Relaxed surfaces of Pd3Be2P (P4/mmm)

Miller indices refer to the conventional cell with roughly a = 4.0 Å, c = 10.5 Å. A slab's termination, or an adsorbate's site, needn't be the most stable one. Unless it was free, the lattice is the bulk crystal's, which may come from another functional.

A (001) slab (4 Be, 2 P and 6 Pd atoms), relaxed in RPBE:
12
Lattice="4.0297 0 0 0 4.0297 0 0 0 22.7258" pbc="T T F"
P 0 0 7.135
Pd 2.015 0 8.425
Pd 0 2.015 8.425
Be 0 0 9.949
Be 2.015 2.015 9.854
Pd 2.015 0 11.363
Pd 0 2.015 11.363
Be 0 0 12.776
Be 2.015 2.015 12.872
Pd 2.015 0 14.301
Pd 0 2.015 14.301
P 0 0 15.591

A (001) slab with H added as an adsorbate (8 Be, 1 H, 4 P and 12 Pd atoms), relaxed in RPBE with the first 14 atoms held:
25
Lattice="4.0297 4.0297 0 -4.0297 4.0297 0 0 0 22.7258" pbc="T T F"
P 0 0 5.885
P 0 4.03 5.885
Pd 0 2.015 7.175
Pd -2.015 4.03 7.175
Pd 2.015 4.03 7.175
Pd 0 6.045 7.175
Be -2.015 2.015 8.604
Be 2.015 2.015 8.604
Be 0 0 8.699
Be 0 4.03 8.699
Pd 0 2.015 10.113
Pd -2.015 4.03 10.113
Pd 2.015 4.03 10.113
Pd 0 6.045 10.113
Be 0 0.001 11.423
Be -2.014 2.015 11.599
Be 2.014 2.015 11.599
Be 0 4.029 11.579
Pd 0 2 13.023
Pd -2.029 4.03 13.021
Pd 2.029 4.03 13.021
Pd 0 6.059 13.021
P 0 4.029 14.325
P 0 8.058 14.352
H 0 8.053 15.786

A (001) slab with S added as an adsorbate (8 Be, 4 P, 12 Pd and 1 S atoms), relaxed in RPBE with the first 14 atoms held:
25
Lattice="4.0297 4.0297 0 -4.0297 4.0297 0 0 0 22.7258" pbc="T T F"
P 0 0 5.885
P 0 4.03 5.885
Pd 0 2.015 7.175
Pd -2.015 4.03 7.175
Pd 2.015 4.03 7.175
Pd 0 6.045 7.175
Be -2.015 2.015 8.604
Be 2.015 2.015 8.604
Be 0 0 8.699
Be 0 4.03 8.699
Pd 0 2.015 10.113
Pd -2.015 4.03 10.113
Pd 2.015 4.03 10.113
Pd 0 6.045 10.113
Be 0 0 11.408
Be -2.015 2.015 11.599
Be 2.015 2.015 11.599
Be 0 4.03 11.604
Pd 0 1.974 13.031
Pd -2.056 4.03 13.031
Pd 2.056 4.03 13.031
Pd 0 6.085 13.031
P 0 4.03 14.262
P 0 0.002 14.489
S 0 0.002 16.431

A (001) slab with S added as an adsorbate (8 Be, 4 P, 12 Pd and 1 S atoms), relaxed in RPBE with the first 14 atoms held:
25
Lattice="4.0297 4.0297 0 -4.0297 4.0297 0 0 0 22.7258" pbc="T T F"
P 0 0 5.885
P 0 4.03 5.885
Pd 0 2.015 7.175
Pd -2.015 4.03 7.175
Pd 2.015 4.03 7.175
Pd 0 6.045 7.175
Be -2.015 2.015 8.604
Be 2.015 2.015 8.604
Be 0 0 8.699
Be 0 4.03 8.699
Pd 0 2.015 10.113
Pd -2.015 4.03 10.113
Pd 2.015 4.03 10.113
Pd 0 6.045 10.113
Be -4.024 4.024 11.45
Be -2.026 2.026 11.599
Be -0.052 4.082 11.647
Be -1.982 6.012 11.563
Pd 0.006 1.986 12.959
Pd -2.053 4.03 13.006
Pd 2.044 4.023 12.959
Pd 0 6.083 13.006
P 0.026 4.004 14.281
P -0.812 0.812 14.892
S -3.391 3.391 15.041
